Relaxed structures: Pnnm PtGe2(101) on Fm-3m CoSi2(111)

3 cells of PtGe2(101) on 10 of CoSi2(111), with [10-1] along [1-21]; the film is strained by +0.6% and +0.5% in the plane and −0.6% along its normal. The learned potential PET-MAD placed the film on the substrate, for up to three pairs of terminations. DFT then relaxed up to 6 Å on each side of the interface, with the rest of the substrate held and the rest of the film rigid, and the same atoms of each slab alone.

The strained slab of Pnnm PtGe2(101) alone (60 Ge and 30 Pt atoms), relaxed in r2SCAN+rVV10:
90
Lattice="0 6.5009 0 -18.7664 0 0 0 0 24" pbc="T T F"
Ge -16.66 2.921 6.522
Ge -10.404 2.92 6.522
Ge -4.149 2.92 6.522
Ge -15.194 6.172 6.521
Ge -8.938 6.171 6.522
Ge -2.683 6.172 6.522
Pt -17.439 0.624 6.892
Pt -11.184 0.624 6.893
Pt -4.929 0.624 6.893
Pt -14.416 3.875 6.893
Pt -8.16 3.874 6.893
Pt -1.905 3.875 6.893
Ge -13.512 1.54 6.999
Ge -7.256 1.54 6.999
Ge -1.001 1.54 6.999
Ge -18.343 4.789 6.999
Ge -12.088 4.789 6.999
Ge -5.832 4.789 6.999
Ge -16.695 1.489 9.064
Ge -10.44 1.489 9.065
Ge -4.184 1.489 9.065
Ge -15.168 4.74 9.063
Ge -8.912 4.74 9.063
Ge -2.657 4.74 9.063
Pt -14.359 2.341 9.407
Pt -8.103 2.341 9.408
Pt -1.848 2.341 9.407
Pt -17.505 5.59 9.407
Pt -11.249 5.59 9.407
Pt -4.994 5.59 9.407
Ge -13.551 0.001 9.779
Ge -7.296 0.001 9.779
Ge -1.04 0.002 9.779
Ge -18.312 3.251 9.779
Ge -12.057 3.251 9.779
Ge -5.801 3.251 9.779
Ge -16.677 0.146 11.573
Ge -10.421 0.146 11.573
Ge -4.166 0.146 11.573
Ge -15.19 3.401 11.573
Ge -8.934 3.401 11.573
Ge -2.679 3.401 11.573
Pt -14.37 1.01 11.999
Pt -8.115 1.01 11.999
Pt -1.859 1.01 11.999
Pt -17.497 4.254 11.998
Pt -11.242 4.254 11.998
Pt -4.986 4.254 11.998
Ge -18.317 1.863 12.424
Ge -12.061 1.863 12.424
Ge -5.806 1.863 12.424
Ge -13.55 5.117 12.424
Ge -7.294 5.117 12.424
Ge -1.039 5.117 12.424
Ge -15.192 1.986 14.229
Ge -8.936 1.986 14.229
Ge -2.681 1.986 14.229
Ge -16.674 5.237 14.23
Ge -10.419 5.237 14.23
Ge -4.163 5.237 14.23
Pt -17.485 2.894 14.599
Pt -11.23 2.894 14.599
Pt -4.975 2.894 14.599
Pt -14.38 6.148 14.599
Pt -8.125 6.148 14.599
Pt -1.869 6.148 14.599
Ge -18.309 0.493 14.936
Ge -12.054 0.493 14.936
Ge -5.798 0.493 14.936
Ge -13.557 3.745 14.93
Ge -7.302 3.745 14.93
Ge -1.046 3.745 14.93
Ge -15.217 0.448 17.001
Ge -8.962 0.448 17.001
Ge -2.706 0.448 17.001
Ge -16.631 3.697 16.998
Ge -10.376 3.697 16.998
Ge -4.12 3.697 16.998
Pt -17.541 1.363 17.101
Pt -11.286 1.363 17.101
Pt -5.03 1.363 17.101
Pt -14.308 4.614 17.101
Pt -8.052 4.614 17.101
Pt -1.797 4.614 17.101
Ge -13.533 2.32 17.443
Ge -7.277 2.32 17.443
Ge -1.022 2.32 17.443
Ge -18.314 5.567 17.446
Ge -12.058 5.567 17.446
Ge -5.803 5.567 17.446
